Relaxed structures from a DFT study of gaseous Mo(CO)5(CNMe); name: pentacarbonyl(methyl isocyanide)molybdenum

They can include metastable forms and fragments. An ion may have rearranged or come apart. Learned potentials proposed many of the starting structures.

The neutral form of Mo(CO)5(CNMe) (7 C, 3 H, 1 Mo, 1 N and 5 O atoms, singlet), relaxed in ωB97X-D3(BJ):
17
pbc="F F F"
Mo 0.724 0.457 0.826
C 0.346 -1.157 2.036
O 0.133 -2.054 2.712
C -0.854 1.457 1.675
O -1.728 2.018 2.154
C 2.294 -0.549 -0.033
O 3.169 -1.107 -0.511
C 1.092 2.068 -0.393
O 1.302 2.967 -1.066
C 1.976 1.225 2.225
O 2.686 1.658 3.014
C -0.582 -0.354 -0.648
N -1.289 -0.8 -1.454
C -2.149 -1.35 -2.442
H -1.879 -2.399 -2.625
H -2.049 -0.781 -3.377
H -3.191 -1.299 -2.095

The cation of Mo(CO)5(CNMe) (7 C, 3 H, 1 Mo, 1 N and 5 O atoms, charge +1, doublet), relaxed in ωB97X-D3(BJ):
17
pbc="F F F"
Mo 0.733 0.466 0.833
C 0.261 -1.145 2.092
O -0.017 -2.003 2.773
C -0.903 1.404 1.754
O -1.79 1.888 2.26
C 2.342 -0.487 -0.118
O 3.208 -0.984 -0.648
C 1.176 2.062 -0.456
O 1.428 2.907 -1.164
C 2.04 1.254 2.294
O 2.743 1.672 3.073
C -0.598 -0.361 -0.668
N -1.3 -0.806 -1.465
C -2.17 -1.362 -2.455
H -1.872 -2.403 -2.64
H -2.078 -0.776 -3.38
H -3.203 -1.327 -2.084
